Relaxed structures from a DFT study of interstitial Na at the triple Shockley stacking fault (5,3) on (0001) in SiC (P63mc); 4H polytype

They can include metastable forms, forms that only their symmetry keeps from distorting, and reference structures, such as a clean host or a free molecule. Many lattices were held, and may come from another functional. Learned potentials proposed many of the starting structures, and made any amorphous part.

A periodic cell with the fault and a point defect at one site (144 C, 1 Na and 144 Si atoms, charge +1), relaxed in r2SCAN:
289
Lattice="9.2277 -5.3276 0 0 10.6552 0 -1.538 -0.8879 30.1988" pbc="T T T"
Si 4.615 -2.665 0.008
Si 7.69 -2.665 0.007
Si 0.001 -0.001 0.007
Si 3.077 -0.001 0.007
Si 6.152 -0.001 0.008
Si 1.539 2.663 0.007
Si 4.615 2.663 0.007
Si 7.69 2.663 0.008
Si 0.001 5.327 0.008
Si 3.076 5.327 0.008
Si 6.152 5.327 0.008
Si 1.539 7.991 0.007
C 4.614 -2.665 1.898
C 7.69 -2.665 1.897
C 0.001 -0.001 1.897
C 3.077 -0.001 1.897
C 6.152 -0.001 1.898
C 1.539 2.663 1.897
C 4.614 2.663 1.897
C 7.69 2.663 1.898
C 0.001 5.327 1.898
C 3.076 5.327 1.898
C 6.152 5.327 1.898
C 1.539 7.991 1.897
Si 6.152 -3.552 2.518
Si 1.539 -0.889 2.517
Si 4.614 -0.889 2.518
Si 7.69 -0.889 2.518
Si 0.001 1.775 2.517
Si 3.076 1.775 2.518
Si 6.152 1.775 2.518
Si 1.538 4.439 2.518
Si 4.614 4.439 2.518
Si 7.69 4.439 2.518
Si 0.001 7.103 2.518
Si 3.076 7.103 2.518
C 6.152 -3.553 4.404
C 1.538 -0.889 4.403
C 4.614 -0.889 4.404
C 7.69 -0.889 4.404
C 0 1.775 4.403
C 3.076 1.775 4.404
C 6.151 1.775 4.404
C 1.538 4.438 4.404
C 4.614 4.438 4.404
C 7.689 4.438 4.403
C 0 7.102 4.404
C 3.076 7.102 4.404
Si 7.69 -4.441 5.029
Si 3.076 -1.777 5.03
Si 6.152 -1.777 5.03
Si 1.537 0.886 5.028
Si 4.613 0.886 5.029
Si 7.689 0.887 5.03
Si 0 3.55 5.03
Si 3.075 3.55 5.029
Si 6.151 3.55 5.03
Si 1.538 6.214 5.029
Si 4.614 6.214 5.03
Si 0 8.878 5.029
C 7.69 -4.442 6.922
C 3.075 -1.777 6.924
C 6.152 -1.778 6.923
C 1.537 0.886 6.922
C 4.613 0.886 6.923
C 7.689 0.887 6.923
C -0.001 3.55 6.924
C 3.075 3.55 6.923
C 6.151 3.55 6.924
C 1.537 6.215 6.923
C 4.614 6.214 6.923
C -0.001 8.879 6.922
Si 6.153 -3.554 7.538
Si 1.537 -0.889 7.54
Si 4.614 -0.89 7.54
Si 7.689 -0.889 7.54
Si -0.001 1.774 7.54
Si 3.074 1.773 7.538
Si 6.15 1.774 7.54
Si 1.537 4.439 7.54
Si 4.612 4.438 7.54
Si 7.69 4.439 7.54
Si -0.001 7.104 7.538
Si 3.076 7.102 7.54
C 6.155 -3.555 9.428
C 1.537 -0.889 9.431
C 4.615 -0.891 9.432
C 7.69 -0.887 9.432
C 0 1.775 9.431
C 3.072 1.772 9.428
C 6.149 1.774 9.432
C 1.537 4.441 9.432
C 4.612 4.437 9.432
C 7.689 4.438 9.431
C 0 7.107 9.428
C 3.078 7.101 9.432
Si 4.621 -2.669 10.045
Si 7.691 -2.663 10.047
Si 3.076 -0.003 10.047
Si 1.536 2.664 10.046
Si 4.607 2.659 10.045
Si 7.687 2.663 10.047
Si 0 5.334 10.045
Si 6.151 5.324 10.047
Si 1.54 7.991 10.047
Si 0 -0.001 10.051
Si 6.152 -0.001 10.053
Si 3.076 5.326 10.053
C 4.631 -2.674 11.936
C 7.695 -2.659 11.942
C 0.001 -0.001 11.946
C 3.079 -0.007 11.942
C 6.152 -0.001 11.948
C 1.534 2.669 11.941
C 4.598 2.653 11.936
C 7.684 2.664 11.942
C 0.001 5.346 11.936
C 3.077 5.327 11.949
C 6.15 5.32 11.942
C 1.546 7.992 11.942
Si 3.1 -1.79 12.531
Si 6.129 3.538 12.531
Si 0.001 3.578 12.531
Si 7.686 -4.438 12.555
Si 6.16 -1.775 12.568
Si 1.543 0.89 12.555
Si 4.612 0.881 12.568
Si 7.686 0.893 12.568
Si 3.07 3.552 12.568
Si 1.543 6.22 12.568
Si 4.617 6.208 12.568
Si 0.001 8.873 12.555
C 7.67 -4.428 14.445
C 3.174 -1.833 14.425
C 1.56 0.9 14.444
C 6.056 3.495 14.425
C 0.001 3.664 14.425
C 0.001 8.855 14.445
C 6.172 -1.776 14.465
C 4.606 0.871 14.465
C 7.681 0.904 14.465
C 3.058 3.552 14.465
C 1.549 6.231 14.465
C 4.624 6.199 14.465
Si 1.717 -0.99 15.017
Si 0.002 1.98 15.018
Si 7.513 4.337 15.017
Si 6.148 -3.549 15.098
Si 4.654 -0.892 15.1
Si 7.675 -0.853 15.1
Si 6.13 1.744 15.1
Si 3.082 1.779 15.099
Si 4.576 4.435 15.1
Si 1.555 4.475 15.1
Si 0.001 7.098 15.098
Si 3.1 7.071 15.1
Na 0.001 -0.001 15.744
C 6.157 -3.554 16.99
C 1.567 -0.903 17.01
C 4.623 -0.892 16.985
C 7.692 -0.88 16.985
C 0.002 1.807 17.01
C 3.074 1.774 16.99
C 6.146 1.772 16.985
C 1.54 4.448 16.986
C 4.608 4.435 16.985
C 7.664 4.424 17.01
C 0.002 7.108 16.99
C 3.085 7.1 16.985
Si 4.62 -2.667 17.628
Si 7.686 -2.651 17.636
Si 3.092 -0.002 17.636
Si 6.153 0 17.628
Si 1.545 2.677 17.636
Si 4.611 2.661 17.628
Si 7.682 2.652 17.636
Si 0.002 5.333 17.628
Si 3.077 5.328 17.629
Si 6.139 5.325 17.636
Si 1.549 7.98 17.636
Si 0.002 0 17.854
C 4.616 -2.664 19.517
C 7.69 -2.663 19.526
C 3.079 0 19.526
C 6.154 0 19.517
C 1.541 2.665 19.526
C 4.615 2.664 19.517
C 7.691 2.662 19.526
C 0.002 5.328 19.517
C 3.078 5.328 19.517
C 6.152 5.328 19.526
C 1.54 7.99 19.526
C 0.001 0 19.641
Si 6.151 -3.551 20.156
Si 1.565 -0.903 20.19
Si 4.619 -0.89 20.153
Si 7.691 -0.884 20.153
Si 0.001 1.805 20.19
Si 3.08 1.777 20.156
Si 6.15 1.773 20.153
Si 1.54 4.444 20.153
Si 4.612 4.438 20.153
Si 7.665 4.424 20.19
Si 0.002 7.101 20.156
Si 3.081 7.101 20.153
C 6.153 -3.552 22.036
C 4.616 -0.89 22.034
C 7.691 -0.886 22.034
C 3.077 1.775 22.036
C 6.15 1.775 22.034
C 1.538 4.441 22.034
C 4.613 4.438 22.034
C 0.001 7.103 22.036
C 3.079 7.102 22.034
C 1.546 -0.893 22.056
C 0.001 1.784 22.056
C 7.684 4.435 22.056
Si 7.687 -4.438 22.675
Si 3.084 -1.781 22.675
Si 6.154 -1.776 22.667
Si 1.542 0.889 22.675
Si 4.614 0.886 22.667
Si 7.689 0.889 22.667
Si 6.145 3.547 22.675
Si 0.001 3.56 22.675
Si 3.075 3.552 22.667
Si 1.54 6.216 22.667
Si 4.615 6.213 22.667
Si 0.001 8.875 22.675
C 6.153 -1.776 24.547
C 4.614 0.887 24.547
C 7.69 0.888 24.546
C 3.076 3.551 24.547
C 1.539 6.216 24.546
C 4.615 6.214 24.547
C 7.689 -4.44 24.552
C 3.08 -1.778 24.552
C 1.539 0.888 24.552
C 6.149 3.55 24.552
C 0.001 3.555 24.552
C 0 8.878 24.552
Si 4.617 -2.665 25.183
Si 7.69 -2.663 25.183
Si 0.001 0 25.184
Si 3.078 -0.001 25.183
Si 6.152 0 25.181
Si 1.539 2.665 25.183
Si 4.612 2.662 25.183
Si 7.689 2.663 25.183
Si 0.001 5.33 25.183
Si 3.077 5.327 25.181
Si 6.151 5.326 25.183
Si 1.54 7.99 25.183
C 4.616 -2.665 27.069
C 7.691 -2.664 27.069
C 0.001 -0.001 27.07
C 3.077 -0.001 27.069
C 6.152 -0.001 27.068
C 1.539 2.664 27.069
C 4.613 2.663 27.069
C 7.69 2.663 27.069
C 0.001 5.328 27.069
C 3.077 5.327 27.068
C 6.152 5.327 27.07
C 1.539 7.991 27.069
Si 7.69 -4.44 27.694
Si 3.077 -1.777 27.694
Si 6.153 -1.776 27.694
Si 1.539 0.888 27.694
Si 4.615 0.887 27.694
Si 7.69 0.887 27.694
Si 0.001 3.552 27.694
Si 3.076 3.551 27.694
Si 6.152 3.551 27.694
Si 1.539 6.215 27.694
Si 4.614 6.215 27.694
Si 0.001 8.879 27.694
C 7.69 -4.44 29.576
C 3.077 -1.777 29.576
C 6.153 -1.776 29.576
C 1.539 0.887 29.576
C 4.615 0.887 29.576
C 7.69 0.887 29.576
C 0.001 3.551 29.576
C 3.076 3.551 29.576
C 6.152 3.551 29.576
C 1.539 6.215 29.576
C 4.614 6.215 29.576
C 0.001 8.879 29.576

A periodic cell with the fault and a point defect at one site (144 C, 1 Na and 144 Si atoms, charge +1), relaxed in r2SCAN:
289
Lattice="9.2277 -5.3276 0 0 10.6552 0 -1.538 -0.8879 30.1988" pbc="T T T"
Si 4.614 -2.663 0.002
Si 7.69 -2.663 0.002
Si 0 0 0.002
Si 3.076 0.001 0.002
Si 6.152 0.001 0.001
Si 1.538 2.664 0.002
Si 4.614 2.664 0.001
Si 7.69 2.664 0.002
Si 0 5.328 0.002
Si 3.076 5.328 0.001
Si 6.152 5.328 0.002
Si 1.538 7.992 0.002
C 4.614 -2.663 1.894
C 7.69 -2.664 1.894
C 0 0 1.894
C 3.076 0.001 1.894
C 6.152 0 1.894
C 1.538 2.664 1.894
C 4.614 2.664 1.894
C 7.69 2.664 1.894
C 0 5.328 1.894
C 3.076 5.328 1.894
C 6.151 5.328 1.894
C 1.538 7.992 1.894
Si 6.151 -3.552 2.512
Si 1.537 -0.888 2.512
Si 4.614 -0.888 2.512
Si 7.69 -0.888 2.512
Si -0.001 1.776 2.512
Si 3.076 1.776 2.512
Si 6.152 1.776 2.512
Si 1.538 4.44 2.512
Si 4.613 4.44 2.512
Si 7.689 4.44 2.512
Si 0 7.104 2.512
Si 3.075 7.104 2.512
C 6.15 -3.552 4.4
C 1.536 -0.888 4.4
C 4.613 -0.888 4.4
C 7.689 -0.889 4.4
C -0.002 1.775 4.4
C 3.075 1.776 4.4
C 6.151 1.775 4.4
C 1.537 4.44 4.4
C 4.612 4.44 4.4
C 7.688 4.439 4.4
C -0.001 7.103 4.4
C 3.075 7.104 4.401
Si 7.687 -4.441 5.024
Si 3.074 -1.775 5.022
Si 6.151 -1.777 5.024
Si 1.536 0.887 5.024
Si 4.612 0.887 5.024
Si 7.689 0.887 5.024
Si 0 3.55 5.022
Si 3.074 3.551 5.024
Si 6.149 3.55 5.022
Si 1.536 6.216 5.024
Si 4.612 6.216 5.024
Si -0.002 8.878 5.024
C 7.686 -4.442 6.92
C 3.074 -1.772 6.917
C 6.152 -1.778 6.92
C 1.536 0.887 6.92
C 4.612 0.887 6.92
C 7.69 0.886 6.92
C 0.002 3.549 6.917
C 6.146 3.548 6.918
C 3.074 3.551 6.92
C 1.537 6.217 6.921
C 4.611 6.217 6.92
C -0.004 8.878 6.92
Si 6.15 -3.553 7.539
Si 1.534 -0.888 7.533
Si 4.614 -0.888 7.533
Si 7.695 -0.893 7.531
Si -0.003 1.773 7.533
Si 3.074 1.775 7.538
Si 6.151 1.773 7.533
Si 1.538 4.441 7.533
Si 4.61 4.44 7.533
Si 7.681 4.435 7.531
Si -0.002 7.103 7.539
Si 3.074 7.111 7.531
C 6.15 -3.553 9.434
C 1.529 -0.887 9.427
C 4.62 -0.887 9.428
C 7.705 -0.898 9.421
C -0.004 1.769 9.427
C 3.074 1.775 9.432
C 6.153 1.769 9.428
C 1.541 4.445 9.428
C 4.608 4.444 9.428
C 7.672 4.429 9.422
C -0.001 7.103 9.434
C 3.075 7.122 9.421
Si -0.025 -0.014 10.018
Si 3.074 -0.006 10.041
Si 6.174 -0.014 10.018
Si 1.532 2.666 10.042
Si 4.617 2.666 10.041
Si 3.075 5.354 10.018
Si 4.617 -2.659 10.054
Si 7.691 -2.671 10.053
Si 7.686 2.657 10.054
Si 0.006 5.328 10.054
Si 6.143 5.328 10.054
Si 1.532 7.996 10.053
C -0.099 -0.057 11.911
C 6.249 -0.056 11.912
C 3.075 -0.025 11.93
C 1.515 2.676 11.931
C 4.635 2.676 11.931
C 3.075 5.44 11.912
C 7.698 -2.681 11.95
C 4.624 -2.648 11.95
C 7.681 2.647 11.951
C 0.018 5.329 11.95
C 6.133 5.328 11.951
C 1.527 8.007 11.95
Si 1.358 0.785 12.505
Si 4.792 0.785 12.505
Si 3.075 3.758 12.506
Si 7.651 -4.443 12.586
Si 3.076 -1.783 12.584
Si 6.174 -1.807 12.586
Si 7.729 0.884 12.586
Si -0.007 3.555 12.584
Si 6.157 3.555 12.584
Si 1.521 6.251 12.586
Si 4.63 6.251 12.587
Si -0.023 8.847 12.587
Na 3.075 1.775 13.226
C 7.684 -4.443 14.473
C 3.076 -1.774 14.475
C 6.158 -1.779 14.473
C 1.511 0.873 14.498
C 4.641 0.873 14.498
C 7.697 0.885 14.473
C 0.002 3.551 14.475
C 3.076 3.582 14.498
C 6.15 3.551 14.475
C 1.538 6.223 14.473
C 4.615 6.223 14.473
C -0.005 8.876 14.473
Si 6.152 -3.551 15.111
Si 1.532 -0.9 15.117
Si 4.621 -0.9 15.117
Si 7.693 -0.889 15.11
Si -0.014 1.777 15.117
Si 6.166 1.777 15.117
Si 7.687 4.438 15.11
Si 1.53 4.452 15.117
Si 4.622 4.452 15.117
Si 0.001 7.104 15.111
Si 3.077 7.107 15.11
Si 3.076 1.776 15.332
C 6.153 -3.551 16.993
C 1.54 -0.89 17.002
C 4.614 -0.89 17.002
C 7.69 -0.887 16.994
C -0.001 1.779 17.002
C 6.155 1.779 17.002
C 1.536 4.441 17.002
C 4.618 4.441 17.002
C 7.693 4.441 16.994
C 0.002 7.104 16.993
C 3.077 7.102 16.994
C 3.077 1.777 17.116
Si 4.615 -2.668 17.636
Si 7.687 -2.661 17.636
Si 0 0 17.637
Si 6.154 0 17.637
Si 7.695 2.667 17.636
Si -0.003 5.331 17.636
Si 3.077 5.329 17.637
Si 6.157 5.331 17.636
Si 1.539 7.988 17.636
Si 3.077 -0.029 17.671
Si 1.513 2.679 17.671
Si 4.641 2.679 17.671
C 4.616 -2.665 19.522
C 7.69 -2.662 19.523
C 0.002 0.001 19.524
C 3.077 -0.007 19.542
C 6.153 0.001 19.524
C 1.533 2.668 19.542
C 4.622 2.668 19.542
C 7.693 2.665 19.522
C 0 5.33 19.522
C 3.078 5.328 19.524
C 6.155 5.33 19.523
C 1.539 7.99 19.523
Si 6.153 -3.551 20.154
Si 1.536 -0.891 20.16
Si 4.619 -0.891 20.16
Si 7.691 -0.887 20.153
Si -0.004 1.776 20.16
Si 3.077 1.777 20.162
Si 6.159 1.776 20.16
Si 1.538 4.446 20.16
Si 4.617 4.446 20.16
Si 7.692 4.441 20.153
Si 0.002 7.104 20.154
Si 3.078 7.104 20.154
C 6.153 -3.551 22.034
C 1.537 -0.889 22.038
C 4.617 -0.889 22.037
C 7.691 -0.888 22.034
C -0.001 1.775 22.038
C 3.077 1.777 22.038
C 6.155 1.776 22.037
C 1.539 4.443 22.037
C 4.615 4.443 22.038
C 7.69 4.44 22.034
C 0.001 7.104 22.034
C 3.077 7.105 22.034
Si 7.689 -4.44 22.665
Si 3.077 -1.775 22.665
Si 6.154 -1.776 22.665
Si 1.538 0.888 22.666
Si 4.616 0.888 22.665
Si 7.692 0.888 22.665
Si 0.001 3.553 22.664
Si 3.077 3.554 22.665
Si 6.153 3.553 22.665
Si 1.539 6.218 22.665
Si 4.615 6.218 22.665
Si -0.001 8.879 22.665
C 7.69 -4.44 24.546
C 3.076 -1.775 24.545
C 6.153 -1.776 24.545
C 1.538 0.888 24.546
C 4.615 0.888 24.546
C 7.691 0.888 24.545
C 0.001 3.552 24.545
C 3.077 3.553 24.546
C 6.152 3.553 24.545
C 1.539 6.217 24.546
C 4.614 6.217 24.546
C 0 8.88 24.545
Si 4.615 -2.663 25.177
Si 7.691 -2.664 25.177
Si 0 0 25.177
Si 3.077 0.001 25.177
Si 6.153 0 25.177
Si 1.539 2.665 25.177
Si 4.615 2.665 25.177
Si 7.69 2.664 25.177
Si 0.001 5.328 25.177
Si 3.077 5.329 25.177
Si 6.152 5.328 25.177
Si 1.538 7.993 25.177
C 4.614 -2.663 27.066
C 7.69 -2.664 27.066
C 0 0 27.065
C 3.076 0 27.066
C 6.152 0 27.065
C 1.538 2.664 27.065
C 4.614 2.664 27.065
C 7.69 2.664 27.066
C 0 5.328 27.066
C 3.076 5.329 27.065
C 6.152 5.328 27.066
C 1.538 7.992 27.066
Si 7.69 -4.439 27.689
Si 3.076 -1.775 27.688
Si 6.152 -1.775 27.688
Si 1.538 0.888 27.688
Si 4.614 0.888 27.688
Si 7.69 0.888 27.689
Si 0 3.552 27.688
Si 3.076 3.552 27.688
Si 6.152 3.552 27.688
Si 1.538 6.216 27.688
Si 4.614 6.216 27.689
Si 0 8.88 27.689
C 7.69 -4.439 29.573
C 3.076 -1.775 29.573
C 6.152 -1.775 29.573
C 1.538 0.889 29.572
C 4.614 0.889 29.572
C 7.69 0.889 29.573
C 0 3.552 29.573
C 3.076 3.552 29.572
C 6.152 3.552 29.573
C 1.538 6.216 29.573
C 4.614 6.216 29.573
C 0 8.88 29.573
